Relaxed structures from a DFT study of Ga on Si's site at the intrinsic stacking fault on (111) in Si (Fd-3m)

They can include metastable forms, forms that only their symmetry keeps from distorting, and reference structures, such as a clean host or a free molecule. Many lattices were held, and may come from another functional. Learned potentials proposed many of the starting structures, and made any amorphous part.

A periodic cell with the fault and a point defect at one site (1 Ga and 191 Si atoms), relaxed in r2SCAN:
192
Lattice="11.54 -6.6626 0 0 13.3252 0 0 0 25.1684" pbc="T T T"
Ga 11.538 -6.66 2.327
Si 5.776 -3.332 2.335
Si 9.625 -3.316 2.342
Si 3.85 -0.011 2.342
Si 7.691 0.003 2.333
Si 11.539 0.009 2.335
Si 1.912 3.346 2.342
Si 5.763 3.332 2.335
Si 9.601 3.337 2.342
Si 3.846 6.666 2.333
Si 7.687 6.651 2.341
Si 1.936 9.999 2.342
Si 7.702 -4.445 3.114
Si 11.538 -4.419 3.129
Si 1.939 -1.118 3.129
Si 5.778 -1.11 3.116
Si 9.612 -1.098 3.116
Si 3.836 2.219 3.114
Si 7.685 2.217 3.116
Si 11.538 2.233 3.114
Si 9.597 5.545 3.13
Si 1.926 5.565 3.116
Si 5.759 5.553 3.117
Si 3.852 8.88 3.116
Si 7.695 -4.441 5.47
Si 11.539 -4.421 5.47
Si 1.937 -1.116 5.47
Si 5.769 -1.111 5.472
Si 9.618 -1.107 5.472
Si 3.843 2.22 5.47
Si 7.691 2.224 5.472
Si 9.6 5.546 5.471
Si 1.921 5.556 5.472
Si 5.769 5.552 5.473
Si 0 8.891 5.47
Si 3.848 8.887 5.472
Si 9.621 -5.552 6.252
Si 3.85 -2.221 6.271
Si 7.694 -2.22 6.257
Si 1.917 1.11 6.251
Si 5.768 1.111 6.256
Si 9.617 1.115 6.256
Si -0.001 4.45 6.272
Si 3.844 4.442 6.256
Si 7.688 4.441 6.272
Si 11.539 4.451 6.252
Si 1.922 7.777 6.256
Si 5.77 7.774 6.256
Si 9.617 -5.551 8.605
Si 3.853 -2.223 8.619
Si 7.694 -2.22 8.61
Si 1.923 1.112 8.604
Si 5.769 1.111 8.61
Si 9.617 1.113 8.61
Si 3.846 4.442 8.61
Si 7.687 4.439 8.619
Si 0 4.451 8.619
Si 1.924 7.776 8.609
Si 5.771 7.774 8.61
Si 0 11.106 8.605
Si 5.774 -3.333 9.408
Si 9.617 -3.331 9.401
Si 0 0.002 9.398
Si 3.845 0.001 9.401
Si 7.693 0.001 9.401
Si 1.923 3.332 9.401
Si 5.765 3.33 9.407
Si 9.617 3.333 9.401
Si 0 6.669 9.407
Si 3.847 6.664 9.401
Si 7.694 6.663 9.402
Si 1.923 9.996 9.402
Si 5.773 -3.333 11.775
Si 9.617 -3.332 11.771
Si 0.001 0 11.769
Si 3.847 0 11.771
Si 7.694 0 11.771
Si 1.925 3.331 11.771
Si 5.769 3.33 11.775
Si 9.618 3.331 11.771
Si 0.001 6.665 11.775
Si 3.848 6.663 11.771
Si 7.694 6.663 11.771
Si 1.924 9.994 11.771
Si 9.618 -5.553 12.567
Si 3.847 -2.221 12.566
Si 7.695 -2.221 12.569
Si 1.924 1.11 12.567
Si 5.771 1.109 12.569
Si 9.616 1.111 12.569
Si 0.001 4.442 12.565
Si 3.846 4.442 12.569
Si 7.694 4.442 12.566
Si 1.925 7.774 12.569
Si 5.771 7.772 12.569
Si 0.001 11.105 12.567
Si 9.619 -5.554 14.937
Si 3.847 -2.222 14.934
Si 7.695 -2.221 14.938
Si 1.925 1.109 14.937
Si 5.772 1.109 14.938
Si 9.617 1.109 14.937
Si 0.001 4.44 14.934
Si 3.848 4.442 14.937
Si 7.695 4.441 14.934
Si 1.925 7.772 14.938
Si 5.771 7.772 14.938
Si 0.001 11.103 14.937
Si 5.77 -3.331 15.726
Si 9.619 -3.332 15.728
Si 0.002 -0.001 15.73
Si 3.848 -0.001 15.728
Si 7.695 -0.001 15.73
Si 1.924 3.33 15.728
Si 5.773 3.331 15.726
Si 9.618 3.331 15.728
Si 0.001 6.66 15.726
Si 3.848 6.662 15.731
Si 7.695 6.661 15.728
Si 1.925 9.993 15.728
Si 5.768 -3.33 18.077
Si 9.618 -3.331 18.08
Si 0.001 0 18.082
Si 3.848 -0.001 18.08
Si 7.694 0 18.083
Si 1.924 3.331 18.08
Si 5.774 3.333 18.077
Si 9.617 3.331 18.08
Si 0.001 6.659 18.077
Si 3.848 6.662 18.083
Si 7.694 6.662 18.08
Si 1.924 9.993 18.08
Si 7.691 -4.44 18.859
Si 1.925 -1.111 18.868
Si 5.771 -1.111 18.868
Si 9.618 -1.111 18.868
Si 0.001 2.221 18.867
Si 3.851 2.223 18.859
Si 7.694 2.221 18.868
Si 1.924 5.551 18.868
Si 5.771 5.552 18.868
Si 9.617 5.551 18.868
Si 0.001 8.879 18.86
Si 3.847 8.883 18.868
Si 7.688 -4.438 21.21
Si 1.922 -1.109 21.221
Si 5.769 -1.11 21.223
Si 9.617 -1.11 21.223
Si 0 2.221 21.221
Si 3.852 2.224 21.21
Si 7.694 2.222 21.223
Si 1.923 5.553 21.223
Si 5.771 5.553 21.223
Si 9.617 5.554 21.221
Si 0 8.879 21.211
Si 3.846 8.885 21.223
Si 9.607 -5.545 21.997
Si 3.845 -2.219 22.01
Si 7.693 -2.221 22.008
Si 1.933 1.118 21.998
Si 5.77 1.112 22.008
Si 9.618 1.111 22.008
Si 0 4.442 22.011
Si 3.847 4.441 22.008
Si 7.694 4.443 22.01
Si 1.922 7.774 22.008
Si 5.77 7.775 22.008
Si 0 11.094 21.998
Si 9.623 -5.554 24.343
Si 1.914 1.109 24.344
Si -0.001 11.116 24.345
Si 3.844 -2.217 24.366
Si 7.696 -2.221 24.364
Si 5.764 1.11 24.364
Si 9.616 1.118 24.363
Si -0.001 4.441 24.366
Si 3.842 4.441 24.364
Si 7.695 4.445 24.366
Si 1.923 7.78 24.364
Si 5.774 7.773 24.363
Si 11.539 -6.66 25.122
Si 5.769 -3.33 25.148
Si 7.693 0.002 25.146
Si 5.769 3.333 25.148
Si 0 6.666 25.148
Si 3.846 6.664 25.146
Si 9.617 -3.337 25.152
Si 3.837 0.005 25.153
Si 1.921 3.326 25.153
Si 9.622 3.339 25.152
Si 7.701 6.667 25.152
Si 1.916 10.002 25.152

A periodic cell with the fault and a point defect at one site (1 Ga and 191 Si atoms), relaxed in r2SCAN:
192
Lattice="11.54 -6.6626 0 0 13.3252 0 0 0 25.1684" pbc="T T T"
Si 5.769 -3.33 2.332
Si 9.622 -3.336 2.328
Si 3.838 -0.001 2.328
Si 7.693 0.001 2.333
Si 1.917 3.326 2.329
Si 5.77 3.333 2.332
Si 9.619 3.341 2.328
Si 0 6.663 2.332
Si 3.847 6.664 2.334
Si 7.701 6.661 2.328
Si 1.92 10.003 2.328
Si 0 0 2.356
Si 7.695 -4.442 3.114
Si 1.914 -1.105 3.136
Si 5.765 -1.107 3.116
Si 9.617 -1.114 3.116
Si -0.001 2.212 3.135
Si 3.844 2.221 3.114
Si 7.697 2.225 3.116
Si 1.923 5.548 3.116
Si 5.774 5.555 3.116
Si 9.624 5.558 3.136
Si -0.001 8.887 3.114
Si 3.842 8.888 3.115
Si 7.694 -4.441 5.47
Si 1.934 -1.115 5.483
Si 5.77 -1.111 5.472
Si 9.618 -1.11 5.472
Si 0 2.234 5.482
Si 3.846 2.221 5.47
Si 7.693 2.222 5.471
Si 9.606 5.547 5.482
Si 1.923 5.553 5.472
Si 5.771 5.552 5.472
Si 0 8.885 5.47
Si 3.847 8.885 5.471
Si 9.618 -5.552 6.258
Si 3.852 -2.223 6.269
Si 7.694 -2.22 6.257
Si 1.922 1.111 6.258
Si 5.77 1.111 6.256
Si 9.617 1.112 6.256
Si 0 4.449 6.269
Si 3.846 4.442 6.257
Si 7.688 4.439 6.269
Si 1.923 7.774 6.256
Si 5.77 7.773 6.257
Si 0 11.106 6.258
Si 9.616 -5.551 8.61
Si 3.851 -2.223 8.618
Si 7.694 -2.221 8.61
Si 1.925 1.111 8.61
Si 5.771 1.111 8.61
Si 9.617 1.111 8.61
Si 0.001 4.447 8.618
Si 3.847 4.442 8.61
Si 7.69 4.44 8.618
Si 1.924 7.774 8.61
Si 5.771 7.773 8.61
Si 0.001 11.104 8.61
Si 5.774 -3.333 9.407
Si 9.617 -3.331 9.403
Si 0.001 0 9.401
Si 3.848 0 9.403
Si 7.694 0 9.402
Si 1.924 3.332 9.403
Si 5.768 3.33 9.406
Si 9.617 3.331 9.402
Si 0.001 6.667 9.406
Si 3.847 6.663 9.402
Si 7.693 6.663 9.403
Si 1.924 9.994 9.403
Si 5.772 -3.332 11.775
Si 9.617 -3.332 11.772
Si 0.001 0 11.77
Si 3.847 0.001 11.772
Si 7.694 0 11.772
Si 1.925 3.331 11.771
Si 5.769 3.33 11.774
Si 9.618 3.331 11.771
Si 0.001 6.664 11.774
Si 3.847 6.663 11.772
Si 7.694 6.663 11.772
Si 1.924 9.994 11.772
Si 9.618 -5.552 12.568
Si 3.847 -2.221 12.566
Si 7.695 -2.22 12.57
Si 1.924 1.11 12.568
Si 5.771 1.11 12.569
Si 9.617 1.111 12.569
Si 0.001 4.441 12.566
Si 3.847 4.442 12.569
Si 7.694 4.442 12.566
Si 1.925 7.774 12.569
Si 5.771 7.772 12.57
Si 0.001 11.105 12.568
Si 9.617 -5.552 14.938
Si 3.846 -2.22 14.934
Si 7.694 -2.22 14.939
Si 1.923 1.11 14.938
Si 5.77 1.11 14.938
Si 9.616 1.111 14.938
Si 0 4.44 14.934
Si 3.846 4.443 14.938
Si 7.695 4.443 14.934
Si 1.924 7.774 14.938
Si 5.77 7.773 14.939
Si 0 11.105 14.937
Si 5.768 -3.33 15.725
Si 9.618 -3.332 15.729
Si 0 0 15.732
Si 3.846 0 15.729
Si 7.694 0 15.731
Si 1.923 3.331 15.729
Si 5.772 3.333 15.725
Si 9.617 3.332 15.729
Si 0 6.66 15.725
Si 3.847 6.663 15.731
Si 7.694 6.662 15.729
Si 1.924 9.995 15.729
Si 5.765 -3.328 18.076
Si 9.617 -3.331 18.081
Si -0.001 0.001 18.085
Si 3.845 0.001 18.081
Si 7.693 0.001 18.083
Si 1.923 3.331 18.081
Si 5.774 3.335 18.075
Si 9.617 3.333 18.081
Si 0 6.658 18.075
Si 3.846 6.664 18.083
Si 7.694 6.663 18.081
Si 1.922 9.996 18.081
Si 7.687 -4.437 18.857
Si 1.923 -1.109 18.873
Si 5.768 -1.109 18.868
Si 9.617 -1.111 18.867
Si 0 2.222 18.873
Si 3.852 2.225 18.857
Si 7.694 2.223 18.868
Si 1.923 5.552 18.868
Si 5.771 5.553 18.868
Si 9.616 5.553 18.873
Si 0 8.877 18.857
Si 3.845 8.885 18.868
Si 7.687 -4.437 21.206
Si 1.917 -1.106 21.228
Si 5.768 -1.109 21.223
Si 9.617 -1.111 21.222
Si -0.001 2.216 21.227
Si 3.851 2.225 21.206
Si 7.694 2.223 21.222
Si 1.923 5.552 21.223
Si 5.771 5.554 21.223
Si 9.621 5.557 21.228
Si 0 8.879 21.206
Si 3.845 8.886 21.223
Si 9.6 -5.541 22.008
Si 3.842 -2.217 22.01
Si 7.691 -2.221 22.007
Si 1.938 1.121 22.009
Si 5.77 1.114 22.007
Si 9.618 1.111 22.007
Si 0 4.44 22.01
Si 3.848 4.442 22.007
Si 7.696 4.444 22.01
Si 1.921 7.773 22.007
Si 5.769 7.776 22.007
Si -0.001 11.088 22.009
Si 9.597 -5.54 24.348
Si 1.941 1.122 24.349
Si -0.001 11.085 24.35
Si 3.838 -2.214 24.365
Si 7.686 -2.212 24.364
Si 5.778 1.114 24.363
Si 9.613 1.103 24.363
Si -0.001 4.433 24.366
Si 3.852 4.45 24.363
Si 7.701 4.448 24.365
Si 1.926 7.766 24.363
Si 5.76 7.776 24.363
Si 5.764 -3.327 25.144
Si 9.601 -3.333 25.139
Si 3.85 0.015 25.139
Si 7.692 0.002 25.147
Si 1.937 3.33 25.139
Si 5.775 3.336 25.144
Si 9.625 3.322 25.138
Si -0.001 6.657 25.144
Si 3.846 6.664 25.147
Si 7.688 6.678 25.139
Si 1.913 9.985 25.138
Ga -0.001 0.002 25.151
